Relaxed structures: F-43m BN(100) on Cmcm MgTi2O5(110)

8 cells of BN(100) on 1 of MgTi2O5(110), with [011] along [1-10]; the film is strained by +1.8% and −2.4% in the plane and +0.2% along its normal. The learned potential PET-MAD placed the film on the substrate, for up to three pairs of terminations. DFT then relaxed up to 6 Å on each side of the interface, with the rest of the substrate held and the rest of the film rigid, and the same atoms of each slab alone.

The interface (64 B, 12 Mg, 64 N, 60 O and 24 Ti atoms), relaxed in r2SCAN+rVV10:
224
Lattice="5.1989 0 0 0 9.9689 0 0 0 48" pbc="T T F"
O 4.044 5.537 6.799
O 4.047 9.415 6.799
O 4.894 2.494 7.017
Mg 4.967 7.478 7.198
Ti 0.211 0.69 7.475
Ti 0.207 4.295 7.475
O 1.189 6.104 7.452
O 1.191 8.848 7.455
O 1.949 1.106 7.995
O 1.949 3.879 7.996
Ti 2.766 5.635 8.18
Ti 2.769 9.317 8.181
Mg 3.236 2.493 8.532
O 3.503 7.477 8.576
O 4.423 0.698 8.984
O 4.423 4.286 8.986
O 2.526 5.578 10.209
O 2.528 9.375 10.21
O 3.365 2.493 10.575
Mg 3.559 7.476 10.603
Ti 4.138 0.663 10.911
Ti 4.139 4.322 10.912
O 4.936 6.112 11.15
O 4.938 8.839 11.151
O 0.565 1.126 11.544
O 0.565 3.857 11.547
Ti 1.365 5.651 11.78
Ti 1.365 9.302 11.78
Mg 1.938 2.492 12.001
O 2.133 7.477 12.076
O 3 0.623 12.409
O 3 4.362 12.409
O 1.176 5.607 13.707
O 1.176 9.346 13.707
O 2.043 2.492 14.04
Mg 2.237 7.477 14.115
Ti 2.811 0.666 14.335
Ti 2.811 4.318 14.335
O 3.592 6.117 14.636
O 3.592 8.836 14.636
O 4.443 1.132 14.963
O 4.443 3.852 14.963
Ti 0.025 5.651 15.263
Ti 0.025 9.302 15.263
Mg 0.599 2.492 15.484
O 0.794 7.477 15.559
O 1.66 0.623 15.892
O 1.66 4.362 15.892
O 5.036 5.607 17.19
O 5.036 9.346 17.19
O 0.704 2.492 17.523
Mg 0.898 7.477 17.598
Ti 1.472 0.666 17.818
Ti 1.472 4.318 17.818
O 2.253 6.117 18.119
O 2.253 8.836 18.119
O 3.104 1.132 18.446
O 3.104 3.852 18.446
Ti 3.885 5.651 18.746
Ti 3.885 9.302 18.746
Mg 4.459 2.492 18.967
O 4.653 7.477 19.042
O 0.321 0.623 19.375
O 0.321 4.362 19.375
O 3.697 5.607 20.673
O 3.697 9.346 20.673
O 4.563 2.492 21.006
Mg 4.758 7.477 21.081
Ti 0.153 0.662 21.272
Ti 0.152 4.324 21.272
O 0.93 6.127 21.591
O 0.93 8.826 21.59
O 1.761 1.119 21.965
O 1.761 3.867 21.964
Ti 2.541 5.681 22.24
Ti 2.541 9.273 22.239
Mg 3.117 2.493 22.429
O 3.345 7.477 22.549
O 4.192 0.588 22.839
O 4.192 4.397 22.84
O 2.357 5.671 24.203
O 2.357 9.285 24.203
O 3.337 2.494 24.489
Mg 3.446 7.477 24.633
Ti 4.092 0.612 24.687
Ti 4.092 4.374 24.687
O 4.845 6.111 25.138
O 4.844 8.845 25.137
O 0.521 1.145 25.349
O 0.522 3.842 25.35
Mg 1.921 2.493 25.804
Ti 1.247 5.562 25.819
Ti 1.247 9.395 25.817
O 1.929 7.479 26.139
O 2.946 0.442 26.304
O 2.947 4.547 26.305
B 3.579 0.136 27.528
B 3.579 4.854 27.528
B 1.393 7.48 27.454
B 1.051 2.495 28.003
N 1.152 6.233 28.068
N 1.153 8.729 28.068
N 1.166 1.222 28.247
N 1.166 3.769 28.249
N 3.758 6.129 28.154
N 3.759 8.829 28.153
N 3.785 1.267 28.335
N 3.784 3.723 28.335
B 2.487 6.215 29.039
B 5.041 6.215 29.007
B 2.488 8.742 29.04
B 5.042 8.739 29.006
B 5.014 1.229 29.176
B 2.501 1.255 29.166
B 2.501 3.73 29.167
B 5.013 3.758 29.176
N 5.053 7.477 29.943
N 2.449 4.999 30.023
N 5.081 5.007 30.026
N 2.465 7.479 29.956
N 5.081 9.947 30.024
N 2.448 9.957 30.025
N 2.465 2.492 30.07
N 5.063 2.494 30.071
B 1.162 2.492 30.947
B 3.767 2.493 30.947
B 1.163 4.997 30.914
B 3.767 5 30.914
B 1.154 7.477 30.871
B 3.764 7.477 30.874
B 1.161 9.957 30.914
B 3.768 9.953 30.914
N 1.164 1.246 31.822
N 3.763 1.246 31.822
N 1.164 3.739 31.822
N 3.763 3.739 31.822
N 1.164 6.231 31.822
N 3.763 6.231 31.822
N 1.164 8.723 31.822
N 3.763 8.723 31.822
B 2.463 1.246 32.723
B 5.063 1.246 32.723
B 2.463 3.738 32.723
B 5.063 3.738 32.723
B 2.463 6.23 32.723
B 5.063 6.23 32.723
B 2.463 8.723 32.723
B 5.063 8.723 32.723
N 2.463 0 33.631
N 5.063 0 33.631
N 2.463 2.493 33.631
N 5.063 2.493 33.631
N 2.463 4.985 33.631
N 5.063 4.985 33.631
N 2.463 7.477 33.631
N 5.063 7.477 33.631
B 1.164 0 34.531
B 3.763 0 34.531
B 1.164 2.492 34.531
B 3.763 2.492 34.531
B 1.164 4.984 34.531
B 3.763 4.984 34.531
B 1.164 7.476 34.531
B 3.763 7.476 34.531
N 1.164 1.246 35.439
N 3.763 1.246 35.439
N 1.164 3.739 35.439
N 3.763 3.739 35.439
N 1.164 6.231 35.439
N 3.763 6.231 35.439
N 1.164 8.723 35.439
N 3.763 8.723 35.439
B 2.463 1.246 36.34
B 5.063 1.246 36.34
B 2.463 3.738 36.34
B 5.063 3.738 36.34
B 2.463 6.23 36.34
B 5.063 6.23 36.34
B 2.463 8.723 36.34
B 5.063 8.723 36.34
N 2.463 0 37.248
N 5.063 0 37.248
N 2.463 2.493 37.248
N 5.063 2.493 37.248
N 2.463 4.985 37.248
N 5.063 4.985 37.248
N 2.463 7.477 37.248
N 5.063 7.477 37.248
B 1.165 0.001 38.134
B 3.763 0 38.13
B 1.164 2.493 38.13
B 3.764 2.493 38.134
B 1.165 4.985 38.134
B 3.763 4.985 38.13
B 1.164 7.477 38.13
B 3.764 7.477 38.134
N 3.763 1.232 39.047
N 1.164 1.261 39.047
N 1.164 3.724 39.047
N 3.763 3.754 39.047
N 1.164 6.246 39.047
N 3.763 6.216 39.047
N 1.164 8.709 39.047
N 3.763 8.738 39.047
B 2.463 1.247 39.95
B 5.063 1.246 39.95
B 2.464 3.738 39.95
B 5.062 3.739 39.95
B 2.463 6.231 39.95
B 5.063 6.23 39.95
B 2.464 8.722 39.95
B 5.062 8.723 39.95
N 2.44 0 40.87
N 5.088 0 40.869
N 2.489 2.492 40.869
N 5.04 2.492 40.87
N 2.44 4.984 40.87
N 5.088 4.984 40.869
N 2.489 7.476 40.869
N 5.04 7.476 40.87
B 1.164 0.001 41.242
B 3.764 2.493 41.242
B 1.164 4.985 41.242
B 3.764 7.477 41.242

The strained slab of F-43m BN(100) alone (64 B and 64 N atoms), relaxed in r2SCAN+rVV10:
128
Lattice="5.1989 0 0 0 9.9689 0 0 0 28" pbc="T T F"
N 3.443 2.489 6.814
N 0.842 4.981 6.815
N 3.441 7.474 6.814
N 0.842 9.966 6.813
B 2.44 2.489 7.727
B 4.444 2.489 7.728
B 1.844 4.981 7.729
B 5.037 4.982 7.726
B 2.437 7.474 7.726
B 4.444 7.475 7.727
B 1.844 9.967 7.728
B 5.036 9.965 7.724
N 2.141 1.244 8.578
N 4.74 1.24 8.575
N 2.142 3.734 8.578
N 4.741 3.736 8.576
N 2.142 6.229 8.577
N 4.74 6.228 8.575
N 2.141 8.72 8.576
N 4.741 8.721 8.577
B 3.441 1.224 9.48
B 0.84 1.261 9.479
B 0.841 3.716 9.48
B 3.442 3.751 9.48
B 0.841 6.245 9.48
B 3.441 6.208 9.481
B 0.842 8.703 9.481
B 3.44 8.738 9.48
N 0.838 2.488 10.394
N 3.435 2.487 10.385
N 0.836 4.981 10.384
N 3.437 4.979 10.393
N 0.837 7.473 10.393
N 3.436 7.473 10.384
N 0.836 9.967 10.385
N 3.437 9.965 10.394
B 2.137 2.49 11.283
B 4.736 2.49 11.283
B 2.137 4.982 11.283
B 4.736 4.982 11.283
B 2.137 7.474 11.283
B 4.736 7.474 11.283
B 2.137 9.967 11.283
B 4.736 9.967 11.283
N 2.137 1.244 12.191
N 4.736 1.244 12.191
N 2.137 3.736 12.191
N 4.736 3.736 12.191
N 2.137 6.229 12.191
N 4.736 6.229 12.191
N 2.137 8.721 12.191
N 4.736 8.721 12.191
B 0.837 1.244 13.092
B 3.436 1.244 13.092
B 0.837 3.736 13.092
B 3.436 3.736 13.092
B 0.837 6.228 13.092
B 3.436 6.228 13.092
B 0.837 8.721 13.092
B 3.436 8.721 13.092
N 0.837 2.49 14
N 3.437 2.49 14
N 0.837 4.983 14
N 3.437 4.983 14
N 0.837 7.475 14
N 3.437 7.475 14
N 0.837 9.967 14
N 3.437 9.967 14
B 2.137 2.49 14.9
B 4.736 2.49 14.9
B 2.137 4.982 14.9
B 4.736 4.982 14.9
B 2.137 7.474 14.9
B 4.736 7.474 14.9
B 2.137 9.967 14.9
B 4.736 9.967 14.9
N 2.137 1.244 15.808
N 4.736 1.244 15.808
N 2.137 3.736 15.808
N 4.736 3.736 15.808
N 2.137 6.229 15.808
N 4.736 6.229 15.808
N 2.137 8.721 15.808
N 4.736 8.721 15.808
B 0.837 1.244 16.709
B 3.436 1.244 16.709
B 0.837 3.736 16.709
B 3.436 3.736 16.709
B 0.837 6.228 16.709
B 3.436 6.228 16.709
B 0.837 8.721 16.709
B 3.436 8.721 16.709
N 0.836 2.49 17.621
N 3.436 2.491 17.616
N 0.836 4.983 17.616
N 3.436 4.982 17.621
N 0.836 7.475 17.621
N 3.436 7.475 17.616
N 0.836 9.967 17.616
N 3.436 9.967 17.621
B 2.155 2.49 18.5
B 4.717 2.49 18.499
B 2.118 4.983 18.499
B 4.755 4.982 18.5
B 2.155 7.474 18.5
B 4.717 7.475 18.499
B 2.118 9.967 18.499
B 4.755 9.966 18.5
N 2.136 1.246 19.428
N 4.736 1.245 19.428
N 2.136 3.737 19.428
N 4.736 3.738 19.428
N 2.136 6.23 19.428
N 4.736 6.229 19.428
N 2.136 8.721 19.428
N 4.736 8.722 19.428
B 3.437 0.981 20.248
B 0.837 3.473 20.248
B 3.437 5.965 20.248
B 0.837 8.457 20.248
B 0.836 1.511 20.254
B 3.435 4.003 20.254
B 0.836 6.495 20.254
B 3.435 8.987 20.254
N 3.435 0.001 21.214
N 0.835 2.493 21.214
N 3.435 4.986 21.214
N 0.835 7.478 21.214
